Relaxed structures from a DFT study of Cl substituting for Ni at the Σ3 (112)[1-10] symmetric tilt grain boundary in CsCl-type NiAl

They can include metastable forms and reference structures, such as a clean host or a free molecule. Learned potentials proposed many of the starting structures, and made any amorphous part.

A slab (88 Al, 1 Cl and 87 Ni atoms), relaxed in r2SCAN with the first 24 atoms held:
176
Lattice="8.0999 4.9602 0 -8.0999 4.9602 0 0 0 37.57" pbc="T T F"
Al -3.037 2.486 18.064
Al 1.013 2.486 18.064
Ni -7.087 4.933 18.107
Ni -3.037 4.933 18.107
Ni 1.013 4.933 18.107
Ni 5.063 4.933 18.107
Al -3.037 7.446 18.064
Al 1.013 7.446 18.064
Al -1.012 0.849 19.371
Ni -5.062 3.335 19.375
Ni -1.012 3.335 19.375
Ni 3.038 3.335 19.375
Al -5.062 5.809 19.371
Al -1.012 5.809 19.371
Al 3.038 5.809 19.371
Ni -1.012 8.295 19.375
Ni -7.087 4.955 20.629
Ni -3.037 4.955 20.629
Ni 1.013 4.955 20.629
Ni 5.063 4.955 20.629
Al -3.037 2.508 20.678
Al 1.013 2.507 20.678
Al -3.037 7.468 20.678
Al 1.013 7.468 20.678
Cl 5.063 3.24 4.494
Al 5.062 4.249 6.376
Al 1.047 4.079 6.522
Al 0.976 9.039 6.522
Al -3.039 4.152 6.574
Ni 1.037 1.546 6.677
Ni 0.986 6.507 6.677
Ni 5.061 6.633 6.668
Al 3.055 2.441 7.532
Al -0.992 2.465 7.514
Al -1.032 7.401 7.532
Al 3.015 7.426 7.514
Ni 3.068 4.957 7.607
Ni 7.055 4.957 7.607
Ni -5.098 4.938 7.655
Ni -0.98 4.938 7.654
Ni 5.062 3.342 8.668
Al -3.038 5.83 8.715
Ni -3.037 3.335 8.833
Ni 1.011 3.267 8.837
Al 5.062 5.81 8.834
Ni 1.014 8.227 8.837
Al 0.991 0.788 8.86
Al 1.033 5.748 8.86
Al 3.047 4.135 9.934
Ni -5.058 6.632 9.931
Ni -1.016 6.633 9.931
Al -1.022 9.095 9.934
Ni -1.02 1.669 9.958
Al -5.065 4.14 9.956
Al -1.01 4.141 9.956
Ni 3.046 6.629 9.958
Al -3.037 2.483 11.148
Al 1.018 2.451 11.145
Ni 5.063 4.945 11.118
Ni -3.037 4.97 11.101
Al -3.037 7.442 11.09
Al 1.007 7.411 11.145
Ni -7.097 4.918 11.166
Ni 1.023 4.918 11.166
Al -1.017 0.823 12.297
Ni -5.07 3.296 12.289
Ni -1.005 3.296 12.288
Ni 3.047 3.297 12.272
Al -5.059 5.785 12.286
Al -1.015 5.785 12.286
Al 3.043 5.783 12.298
Ni -1.021 8.257 12.273
Ni 1.014 1.653 13.486
Al -3.037 4.147 13.451
Al 1.019 4.129 13.473
Al 5.063 4.142 13.457
Ni -3.037 6.631 13.46
Ni 1.012 6.613 13.486
Ni 5.063 6.632 13.485
Al 1.007 9.089 13.473
Al -1.012 2.483 14.648
Al 3.042 2.482 14.641
Ni -5.062 4.968 14.624
Ni -1.011 4.968 14.624
Ni 3.042 4.967 14.632
Ni 7.085 4.966 14.632
Al -1.015 7.442 14.641
Al 3.038 7.443 14.647
Al 1.013 0.827 15.809
Ni -3.036 3.333 15.787
Ni 1.016 3.322 15.791
Ni 5.063 3.33 15.788
Al -3.037 5.793 15.799
Al 1.013 5.787 15.809
Al 5.063 5.793 15.807
Ni 1.011 8.282 15.791
Ni -1.012 1.65 17.019
Al -5.061 4.141 16.984
Al -1.012 4.141 16.984
Al 3.039 4.14 16.986
Ni -5.061 6.61 17.015
Ni -1.013 6.611 17.016
Ni 3.037 6.61 17.019
Al -1.013 9.1 16.986
Ni -1.012 1.669 21.723
Ni -5.062 6.629 21.723
Ni -1.012 6.629 21.723
Ni 3.038 6.629 21.723
Al -5.062 4.16 21.757
Al -1.012 4.16 21.757
Al 3.038 4.16 21.757
Al -1.012 9.12 21.757
Al 1.013 0.85 22.933
Al -3.037 5.81 22.933
Al 1.013 5.81 22.933
Al 5.063 5.81 22.933
Ni -3.037 3.347 22.957
Ni 1.014 3.347 22.956
Ni 5.063 3.347 22.957
Ni 1.014 8.307 22.956
Al -1.012 2.504 24.09
Al 3.038 2.504 24.09
Ni -5.061 4.99 24.106
Ni -1.011 4.99 24.106
Ni 3.038 4.99 24.106
Ni 7.088 4.991 24.106
Al -1.012 7.464 24.09
Al 3.038 7.464 24.09
Ni 1.013 1.689 25.272
Al -3.037 4.169 25.287
Al 1.013 4.169 25.287
Al 5.063 4.169 25.287
Ni -3.037 6.649 25.272
Ni 1.013 6.649 25.272
Ni 5.063 6.649 25.272
Al 1.013 9.129 25.287
Al -1.012 0.849 26.434
Ni -5.062 3.314 26.431
Ni -1.012 3.314 26.431
Ni 3.038 3.314 26.431
Al -5.062 5.809 26.434
Al -1.012 5.809 26.434
Al 3.038 5.809 26.434
Ni -1.012 8.274 26.431
Al -3.037 2.522 27.634
Al 1.013 2.522 27.634
Ni -7.087 5.019 27.626
Ni -3.037 5.019 27.626
Ni 1.013 5.019 27.626
Ni 5.063 5.019 27.626
Al -3.037 7.482 27.634
Al 1.013 7.482 27.634
Al -5.062 4.145 28.73
Al -1.012 4.145 28.73
Al 3.038 4.145 28.73
Al -1.013 9.105 28.73
Ni -1.012 1.666 28.764
Ni -5.062 6.626 28.764
Ni -1.012 6.626 28.764
Ni 3.038 6.626 28.764
Ni -3.038 3.359 29.966
Ni 1.012 3.359 29.966
Ni 5.062 3.359 29.966
Ni 1.012 8.319 29.966
Al 1.012 0.858 30.068
Al -3.037 5.818 30.068
Al 1.012 5.818 30.068
Al 5.062 5.818 30.068
Ni -5.063 4.915 30.918
Ni -1.013 4.915 30.918
Ni 3.037 4.915 30.918
Ni 7.087 4.915 30.918
Al -1.013 2.483 31.067
Al 3.037 2.483 31.067
Al -1.013 7.443 31.067
Al 3.037 7.443 31.067

A slab (88 Al, 1 Cl and 87 Ni atoms), relaxed in r2SCAN with the first 24 atoms held:
176
Lattice="8.0999 4.9602 0 -8.0999 4.9602 0 0 0 37.57" pbc="T T F"
Al -3.037 2.486 18.064
Al 1.013 2.486 18.064
Ni -7.087 4.933 18.107
Ni -3.037 4.933 18.107
Ni 1.013 4.933 18.107
Ni 5.063 4.933 18.107
Al -3.037 7.446 18.064
Al 1.013 7.446 18.064
Al -1.012 0.849 19.371
Ni -5.062 3.335 19.375
Ni -1.012 3.335 19.375
Ni 3.038 3.335 19.375
Al -5.062 5.809 19.371
Al -1.012 5.809 19.371
Al 3.038 5.809 19.371
Ni -1.012 8.295 19.375
Ni -7.087 4.955 20.629
Ni -3.037 4.955 20.629
Ni 1.013 4.955 20.629
Ni 5.063 4.955 20.629
Al -3.037 2.508 20.678
Al 1.013 2.507 20.678
Al -3.037 7.468 20.678
Al 1.013 7.468 20.678
Cl -3.039 5.376 4.607
Al -3.037 4.104 6.448
Al 1.002 4.098 6.513
Al 5.062 4.128 6.471
Al 1.022 9.059 6.514
Ni -3.037 6.619 6.567
Ni 1.014 1.561 6.662
Ni 1.011 6.521 6.662
Ni 5.062 6.546 6.653
Al -1.005 2.482 7.496
Al 3.026 2.472 7.507
Al -1 7.432 7.508
Al 3.031 7.442 7.496
Ni 3.043 4.982 7.6
Ni 7.081 4.981 7.6
Ni -5.079 4.964 7.667
Ni -0.997 4.963 7.666
Ni 5.063 3.268 8.734
Ni -3.037 3.304 8.763
Ni 1.019 3.275 8.824
Al -3.037 5.776 8.79
Al 5.063 5.764 8.836
Ni 1.007 8.235 8.825
Al 1.002 0.798 8.85
Al 1.024 5.758 8.851
Ni -1.021 1.678 9.942
Al 3.05 4.136 9.929
Ni -5.064 6.63 9.948
Ni -1.009 6.63 9.948
Ni 3.048 6.638 9.942
Al -1.023 9.096 9.929
Al -5.062 4.137 9.95
Al -1.011 4.137 9.95
Al -3.036 2.479 11.127
Al 1.013 2.463 11.142
Ni -3.036 4.958 11.118
Ni 5.063 4.95 11.141
Al -3.036 7.439 11.114
Al 1.014 7.423 11.142
Ni -7.095 4.931 11.154
Ni 1.022 4.931 11.154
Al -1.016 0.828 12.291
Ni -5.059 3.3 12.282
Ni -1.013 3.3 12.282
Ni 3.043 3.3 12.275
Al -5.061 5.787 12.291
Al -1.012 5.787 12.291
Al 3.044 5.788 12.291
Ni -1.016 8.26 12.276
Ni 1.013 1.657 13.482
Al -3.036 4.146 13.456
Al 1.016 4.133 13.469
Al 5.064 4.142 13.461
Ni -3.036 6.631 13.474
Ni 1.015 6.617 13.482
Ni 5.064 6.634 13.486
Al 1.012 9.093 13.469
Al -1.01 2.483 14.645
Al 3.039 2.482 14.642
Ni -5.061 4.966 14.624
Ni -1.011 4.967 14.624
Ni 3.04 4.967 14.628
Ni 7.088 4.966 14.628
Al -1.012 7.442 14.643
Al 3.038 7.444 14.645
Al 1.014 0.827 15.807
Ni -3.036 3.327 15.785
Ni 1.014 3.323 15.791
Ni 5.064 3.328 15.787
Al -3.037 5.791 15.803
Al 1.013 5.787 15.807
Al 5.064 5.791 15.807
Ni 1.013 8.283 15.791
Ni -1.011 1.65 17.018
Al -5.061 4.141 16.984
Al -1.012 4.141 16.984
Al 3.038 4.14 16.985
Ni -5.062 6.611 17.016
Ni -1.013 6.611 17.016
Ni 3.037 6.61 17.018
Al -1.012 9.1 16.985
Ni -1.012 1.672 21.73
Ni -5.06 6.628 21.722
Ni -1.012 6.632 21.723
Ni 3.036 6.628 21.722
Al -5.061 4.16 21.756
Al -1.012 4.163 21.762
Al 3.037 4.16 21.756
Al -1.012 9.123 21.755
Al 1.015 0.852 22.93
Al -3.034 5.811 22.934
Al 1.01 5.811 22.934
Al 5.061 5.812 22.93
Ni -3.036 3.349 22.962
Ni 1.013 3.349 22.962
Ni 5.064 3.349 22.951
Ni 1.012 8.309 22.951
Al -1.012 2.515 24.104
Al 3.044 2.502 24.084
Ni -5.058 4.987 24.105
Ni -1.012 4.998 24.119
Ni 3.035 4.987 24.105
Ni 7.088 5 24.101
Al -1.012 7.469 24.09
Al 3.033 7.462 24.084
Ni 1.022 1.694 25.26
Al -3.033 4.173 25.296
Al 1.009 4.173 25.296
Al 5.066 4.172 25.278
Ni 1.006 6.65 25.273
Ni -3.03 6.65 25.273
Ni 5.054 6.655 25.26
Al 1.011 9.132 25.278
Al -1.012 0.865 26.422
Ni -5.071 3.304 26.417
Ni 3.047 3.304 26.416
Al -5.053 5.801 26.43
Al 3.029 5.801 26.429
Ni -1.012 8.288 26.432
Ni -1.012 3.341 26.471
Al -1.012 5.819 26.458
Al -3.041 2.519 27.618
Al 1.017 2.52 27.618
Ni -7.089 5.016 27.605
Ni 5.065 5.016 27.605
Al -3.028 7.482 27.632
Al 1.003 7.483 27.632
Ni -3.025 5.018 27.654
Ni 1.001 5.018 27.654
Ni -1.012 1.7 28.747
Al -5.078 4.136 28.714
Al 3.053 4.136 28.714
Ni -5.053 6.616 28.745
Ni 3.029 6.617 28.745
Al -1.012 9.144 28.72
Al -1.012 4.19 28.848
Ni -1.013 6.652 28.816
Ni -3.067 3.321 29.924
Ni 1.04 3.321 29.925
Ni 5.063 3.336 29.98
Al 5.04 5.803 30.05
Ni 1.01 8.296 29.981
Al 1.034 0.842 30.05
Al -3.003 5.782 30.063
Al 0.977 5.782 30.062
Ni -5.029 4.888 30.9
Ni 3.004 4.888 30.9
Ni 7.087 5.006 30.91
Al -1.014 2.52 31.007
Al -1.014 7.61 31.028
Al 3.046 2.452 31.063
Al 3.028 7.412 31.063

A slab (88 Al and 88 Ni atoms), relaxed in r2SCAN with the first 24 atoms held:
176
Lattice="8.0999 4.9602 0 -8.0999 4.9602 0 0 0 37.57" pbc="T T F"
Al -3.037 2.486 18.064
Al 1.013 2.486 18.064
Ni -7.087 4.933 18.107
Ni -3.037 4.933 18.107
Ni 1.013 4.933 18.107
Ni 5.063 4.933 18.107
Al -3.037 7.446 18.064
Al 1.013 7.446 18.064
Al -1.012 0.849 19.371
Ni -5.062 3.335 19.375
Ni -1.012 3.335 19.375
Ni 3.038 3.335 19.375
Al -5.062 5.809 19.371
Al -1.012 5.809 19.371
Al 3.038 5.809 19.371
Ni -1.012 8.295 19.375
Ni -7.087 4.955 20.629
Ni -3.037 4.955 20.629
Ni 1.013 4.955 20.629
Ni 5.063 4.955 20.629
Al -3.037 2.508 20.678
Al 1.013 2.507 20.678
Al -3.037 7.468 20.678
Al 1.013 7.468 20.678
Al -3.039 4.104 6.503
Al 1.011 4.104 6.503
Al 5.061 4.104 6.503
Al 1.011 9.064 6.503
Ni 1.011 1.575 6.651
Ni -3.039 6.535 6.651
Ni 1.011 6.535 6.651
Ni 5.061 6.535 6.651
Al -1.013 2.48 7.501
Al 3.037 2.48 7.501
Al -1.014 7.44 7.501
Al 3.037 7.441 7.501
Ni -5.064 4.982 7.604
Ni -1.014 4.982 7.604
Ni 3.036 4.982 7.604
Ni 7.086 4.982 7.604
Al 1.012 0.807 8.839
Ni -3.038 3.288 8.804
Ni 1.012 3.287 8.804
Ni 5.062 3.287 8.805
Al -3.038 5.768 8.839
Al 1.012 5.768 8.839
Al 5.062 5.768 8.839
Ni 1.012 8.248 8.804
Ni -1.012 1.683 9.946
Al -5.063 4.147 9.935
Al -1.013 4.147 9.935
Al 3.037 4.147 9.935
Ni -5.062 6.643 9.946
Ni -1.012 6.643 9.946
Ni 3.038 6.643 9.946
Al -1.013 9.107 9.935
Al -3.037 2.473 11.135
Al 1.012 2.473 11.135
Ni -7.087 4.943 11.144
Ni -3.037 4.943 11.144
Ni 1.013 4.943 11.144
Ni 5.063 4.943 11.144
Al -3.038 7.433 11.135
Al 1.012 7.433 11.135
Al -1.012 0.83 12.292
Ni -5.062 3.303 12.279
Ni -1.012 3.303 12.279
Ni 3.038 3.303 12.279
Al -5.062 5.79 12.292
Al -1.012 5.79 12.292
Al 3.038 5.79 12.292
Ni -1.012 8.264 12.279
Ni 1.013 1.665 13.48
Al -3.037 4.14 13.465
Al 1.013 4.14 13.465
Al 5.063 4.14 13.465
Ni -3.037 6.626 13.48
Ni 1.013 6.626 13.48
Ni 5.063 6.626 13.48
Al 1.013 9.1 13.465
Al -1.012 2.484 14.644
Al 3.038 2.484 14.644
Ni -5.062 4.968 14.628
Ni -1.012 4.968 14.628
Ni 3.038 4.968 14.627
Ni 7.088 4.968 14.627
Al -1.012 7.444 14.644
Al 3.038 7.444 14.644
Al 1.013 0.831 15.806
Ni -3.036 3.327 15.789
Ni 1.013 3.327 15.789
Ni 5.063 3.327 15.789
Al -3.037 5.791 15.806
Al 1.013 5.791 15.806
Al 5.063 5.791 15.806
Ni 1.014 8.287 15.789
Ni -1.012 1.652 17.017
Al -5.062 4.142 16.985
Al -1.012 4.142 16.985
Al 3.038 4.142 16.985
Ni -5.062 6.612 17.018
Ni -1.012 6.612 17.017
Ni 3.038 6.612 17.018
Al -1.012 9.102 16.985
Ni -1.01 1.672 21.733
Ni -5.058 6.626 21.719
Ni -1.013 6.632 21.721
Ni 3.034 6.627 21.725
Al -5.06 4.158 21.76
Al -1.012 4.162 21.766
Al 3.035 4.159 21.752
Al -1.01 9.123 21.753
Al 1.02 0.852 22.933
Ni 5.063 3.343 22.935
Al -3.034 5.803 22.934
Al 1.005 5.812 22.937
Al 5.062 5.809 22.926
Ni -3.036 3.341 22.968
Ni 1.013 3.35 22.962
Ni 1.012 8.311 22.954
Al -1.008 2.513 24.112
Al 3.045 2.495 24.08
Ni -5.055 4.979 24.12
Ni -1.015 4.993 24.132
Ni 3.028 4.983 24.096
Ni 7.095 4.999 24.098
Al -1.013 7.465 24.088
Al 3.03 7.459 24.092
Al 5.066 4.153 25.239
Ni 1.034 1.696 25.266
Al -3.032 4.16 25.308
Al 1.01 4.172 25.301
Ni -3.031 6.635 25.264
Ni 5.056 6.64 25.253
Ni 0.994 6.651 25.279
Al 1.01 9.132 25.287
Al -1.002 0.865 26.427
Ni -5.077 3.3 26.435
Ni 3.057 3.301 26.409
Al -5.046 5.793 26.445
Al 3.018 5.796 26.422
Ni -1.024 8.289 26.429
Ni -1.002 3.341 26.49
Al -1.019 5.815 26.472
Ni 5.061 4.964 27.514
Al -3.038 2.506 27.612
Al 1.033 2.521 27.621
Ni -7.085 5.02 27.63
Al -3.029 7.452 27.629
Al 0.982 7.487 27.633
Ni -3.022 4.985 27.686
Ni 0.993 5.019 27.669
Al -5.075 4.122 28.744
Al 3.047 4.128 28.722
Ni 2.991 6.624 28.723
Al -1.011 9.138 28.733
Ni -0.976 1.712 28.754
Ni -5.058 6.607 28.764
Ni -1.011 6.643 28.841
Al -1.006 4.179 28.879
Al 5.029 5.739 29.788
Ni 1.055 3.316 29.94
Ni -3.063 3.297 29.959
Ni 5.06 3.279 29.967
Ni 1.01 8.284 29.996
Al 1 0.824 30.086
Al -3.009 5.763 30.077
Al 1.008 5.767 30.082
Ni -5.049 4.893 30.922
Ni 3.097 4.904 30.943
Ni 6.971 5.032 30.958
Al -0.979 2.543 31.091
Al 3.034 2.454 31.085
Al 3.018 7.404 31.131
Al -1.005 7.629 31.052
Ni 5.115 6.518 31.879
